Relaxed structures: Im-3m V(110) on Im-3 CoSb3(110)

9 cells of V(110) on 1 of CoSb3(110), with [1-1-5] along [1-1-1]; the film is strained by +0.9% and +0.9% in the plane and −1.3% along its normal. The learned potential PET-MAD placed the film on the substrate, for up to three pairs of terminations. DFT then relaxed up to 6 Å on each side of the interface, with the rest of the substrate held and the rest of the film rigid, and the same atoms of each slab alone.

The interface (Co16Sb48V54), relaxed in r2SCAN+rVV10:
118
Lattice="7.811 0 0 -2.6037 7.3643 0 0 0 50.4" pbc="T T F"
Co 3.855 0.066 6.901
Sb 2.55 1.949 7.623
Sb 4.385 4.216 7.68
Sb 0.074 5.483 7.684
Sb 5.278 0.052 8.805
Sb 6.793 2.501 8.797
Sb -1.632 6.685 9.7
Co 1.281 1.845 9.79
Sb 1.728 4.322 9.845
Co 3.938 5.501 9.807
Sb 3.483 1.268 10.863
Sb 5.135 3.628 10.92
Sb 0.049 5.488 11.883
Sb 0.03 1.807 11.973
Sb 3.524 6.73 11.992
Co 3.905 0 13.007
Co -1.302 3.682 13.007
Sb 1.694 0.64 14.02
Sb 5.169 5.554 14.02
Sb 5.169 1.868 14.12
Sb 0.039 3.74 15.134
Sb 1.694 6.081 15.134
Sb 3.513 3.039 16.148
Sb 6.902 0.643 16.243
Co 1.302 1.841 16.195
Co 3.905 5.523 16.195
Sb -1.694 4.965 17.256
Sb -0.039 7.306 17.256
Sb 5.246 1.814 18.27
Sb 0.91 3.042 18.37
Sb 2.642 5.493 18.37
Co 3.905 0 19.384
Co -1.302 3.682 19.384
Sb 2.565 1.872 20.398
Sb 4.298 4.322 20.398
Sb -0.039 5.551 20.498
Sb 5.246 0.058 21.512
Sb 6.902 2.399 21.512
Sb -1.694 6.721 22.526
Co 1.302 1.841 22.573
Sb 1.694 4.325 22.62
Co 3.905 5.523 22.573
Sb 3.513 1.283 23.634
Sb 5.169 3.624 23.634
Sb 0.039 5.496 24.648
Sb 0.039 1.811 24.748
Sb 3.513 6.724 24.748
Co 3.905 0 25.762
Co -1.302 3.682 25.762
Sb 1.676 0.613 26.818
Sb 5.175 5.578 26.756
Sb 5.144 1.885 26.858
Sb 0.04 3.728 27.88
Sb 1.679 6.053 27.875
Sb 3.381 3.108 28.749
Co 3.897 5.55 28.901
Sb 6.83 0.689 28.981
Co 1.268 1.809 28.992
Sb -1.711 4.899 29.97
Sb -0.218 7.268 30.495
Sb 4.874 1.845 30.998
Sb 3.017 5.727 31.172
Sb 1.207 2.845 31.257
Co -1.198 3.409 31.837
V 1.403 7.089 32.954
V -0.674 5.461 33.055
V 1.127 0.469 33.178
V 3.039 2.079 33.213
V 6.067 1.178 33.342
V 5.018 3.733 33.324
V 2.199 4.511 33.326
V 4.412 6.231 33.374
V 0.124 2.868 33.633
V 2.549 0.031 35.2
V 0.79 4.993 35.244
V 4.51 1.628 35.262
V 3.66 4.15 35.295
V 5.763 5.783 35.274
V 2.81 6.603 35.265
V 7.448 0.83 35.405
V 1.683 2.471 35.365
V 6.48 3.316 35.429
V -0.619 5.37 37.337
V 1.353 6.983 37.328
V 1.081 0.435 37.402
V 5.949 1.222 37.407
V 3.087 2.064 37.368
V 0.199 2.891 37.418
V 5.125 3.718 37.373
V 2.23 4.566 37.377
V 4.261 6.192 37.394
V 2.504 0.036 39.409
V 7.422 0.854 39.409
V 4.529 1.672 39.409
V 1.636 2.49 39.409
V 6.554 3.309 39.409
V 3.662 4.127 39.409
V 0.768 4.945 39.409
V 5.687 5.763 39.409
V 2.794 6.582 39.409
V 1.055 0.446 41.525
V 5.973 1.264 41.525
V 3.079 2.083 41.525
V 0.187 2.901 41.525
V 5.105 3.719 41.525
V 2.212 4.538 41.525
V -0.681 5.356 41.525
V 4.237 6.174 41.525
V 1.344 6.992 41.525
V 2.499 0.039 43.46
V 7.417 0.857 43.46
V 4.524 1.675 43.46
V 1.631 2.494 43.46
V 6.549 3.312 43.46
V 3.656 4.13 43.46
V 0.763 4.948 43.46
V 5.681 5.766 43.46
V 2.788 6.585 43.46

The strained slab of Im-3m V(110) alone (V54), relaxed in r2SCAN+rVV10:
54
Lattice="7.811 0 0 -2.6037 7.3643 0 0 0 24" pbc="T T F"
V 2.052 1.255 6.966
V 4.656 1.255 6.966
V 7.26 1.255 6.966
V 0.316 3.71 6.966
V 2.92 3.71 6.966
V 5.524 3.71 6.966
V -1.419 6.165 6.966
V 1.184 6.165 6.966
V 3.788 6.165 6.966
V 0.316 0.028 8.932
V 2.92 0.028 8.932
V 5.524 0.028 8.932
V 1.184 2.483 8.932
V 3.788 2.483 8.932
V 6.391 2.483 8.932
V -0.552 4.938 8.932
V 2.052 4.938 8.932
V 4.656 4.938 8.932
V 2.051 1.257 11.011
V 4.655 1.257 11.011
V 7.259 1.257 11.011
V 0.316 3.711 11.011
V 2.919 3.711 11.011
V 5.523 3.711 11.011
V -1.42 6.166 11.011
V 1.184 6.166 11.011
V 3.787 6.166 11.011
V 0.316 0.029 13.026
V 2.92 0.029 13.026
V 5.524 0.029 13.026
V 1.184 2.483 13.026
V 3.788 2.483 13.026
V 6.391 2.483 13.026
V -0.552 4.938 13.026
V 2.052 4.938 13.026
V 4.656 4.938 13.026
V 2.055 1.254 15.142
V 4.658 1.254 15.142
V 7.262 1.254 15.142
V 0.319 3.708 15.142
V 2.922 3.708 15.142
V 5.526 3.708 15.142
V -1.417 6.163 15.142
V 1.187 6.163 15.142
V 3.79 6.163 15.142
V 0.321 0.025 17.077
V 2.925 0.025 17.077
V 5.528 0.025 17.077
V 1.189 2.479 17.077
V 3.793 2.479 17.077
V 6.396 2.479 17.077
V -0.547 4.934 17.077
V 2.057 4.934 17.077
V 4.66 4.934 17.077

The interface (Co16Sb48V54), relaxed in r2SCAN+rVV10:
118
Lattice="7.811 0 0 -2.6037 7.3643 0 0 0 50.4" pbc="T T F"
Co 3.841 5.29 7.094
Sb 1.929 3.842 7.235
Sb 3.52 1.29 7.932
Sb 5.198 3.575 8.026
Sb 0 1.815 8.965
Sb 3.469 6.766 8.964
Sb 0.364 5.242 9.155
Co -1.289 3.678 10.121
Co 1.286 7.354 10.074
Sb 1.655 0.65 11.03
Sb 5.154 5.577 11.05
Sb 5.184 1.85 11.167
Sb 0.037 3.739 12.229
Sb 1.691 6.09 12.219
Sb 3.513 3.039 13.204
Sb 6.902 0.643 13.299
Co 1.302 1.841 13.252
Co 3.905 5.523 13.252
Sb -1.694 4.965 14.313
Sb -0.039 7.306 14.313
Sb 5.246 1.814 15.326
Sb 0.91 3.042 15.427
Sb 2.642 5.493 15.427
Co 3.905 0 16.44
Co -1.302 3.682 16.44
Sb 2.565 1.872 17.454
Sb 4.298 4.322 17.454
Sb -0.039 5.551 17.554
Sb 5.246 0.058 18.568
Sb 6.902 2.399 18.568
Co 1.302 1.841 19.629
Co 3.905 5.523 19.629
Sb -1.694 6.721 19.582
Sb 1.694 4.325 19.676
Sb 3.513 1.283 20.69
Sb 5.169 3.624 20.69
Sb 0.039 5.496 21.704
Sb 0.039 1.811 21.804
Sb 3.513 6.724 21.804
Co 3.905 0 22.818
Co -1.302 3.682 22.818
Sb 1.694 0.64 23.832
Sb 5.169 5.554 23.832
Sb 5.169 1.868 23.932
Sb 0.039 3.74 24.946
Sb 1.694 6.081 24.946
Co 1.302 1.841 26.007
Sb 3.513 3.039 25.96
Co 3.905 5.523 26.007
Sb 6.902 0.643 26.054
Sb -1.68 4.972 27.069
Sb -0.063 7.308 27.074
Sb 5.232 1.846 28.011
Sb 2.588 5.444 28.114
Sb 0.895 3.012 28.251
Co 1.345 7.356 29.093
Co 6.49 3.7 29.178
Sb 4.312 4.611 30.354
Sb 3.037 1.936 30.548
Sb 0.145 5.325 30.583
Sb 0.496 0.102 30.773
Co 0.74 2.666 30.823
Sb 2.65 7.197 31.087
Sb 6.203 2.623 31.332
V 2.778 3.697 32.838
V 1.967 1.27 33.02
V 0.29 3.763 33.04
V 3.912 6.042 33.017
V -1.326 6.155 33.048
V 4.483 1.365 33.125
V 7.292 1.187 33.214
V 1.162 6.133 33.158
V 5.42 3.879 33.434
V 2.902 0.029 35.147
V 0.315 0.061 35.128
V 1.181 2.49 35.101
V 3.729 2.469 35.108
V 2.024 4.934 35.075
V 5.498 0.028 35.151
V 6.393 2.468 35.238
V -0.535 4.96 35.18
V 4.616 5.005 35.209
V 4.644 1.239 37.223
V 2.062 1.26 37.203
V 7.242 1.259 37.224
V 0.311 3.707 37.227
V 2.888 3.674 37.174
V 5.525 3.704 37.243
V -1.394 6.21 37.23
V 1.187 6.169 37.202
V 3.769 6.164 37.191
V 0.314 0.024 39.259
V 2.918 0.024 39.259
V 5.522 0.024 39.259
V 1.182 2.479 39.259
V 3.786 2.479 39.259
V 6.389 2.479 39.259
V -0.554 4.934 39.259
V 2.05 4.934 39.259
V 4.654 4.934 39.259
V 2.053 1.249 41.375
V 4.656 1.249 41.375
V 7.26 1.249 41.375
V 0.317 3.704 41.375
V 2.921 3.704 41.375
V 5.524 3.704 41.375
V -1.419 6.158 41.375
V 1.185 6.158 41.375
V 3.788 6.158 41.375
V 0.319 0.02 43.31
V 2.923 0.02 43.31
V 5.526 0.02 43.31
V 1.187 2.475 43.31
V 3.791 2.475 43.31
V 6.394 2.475 43.31
V -0.549 4.929 43.31
V 2.055 4.929 43.31
V 4.659 4.929 43.31
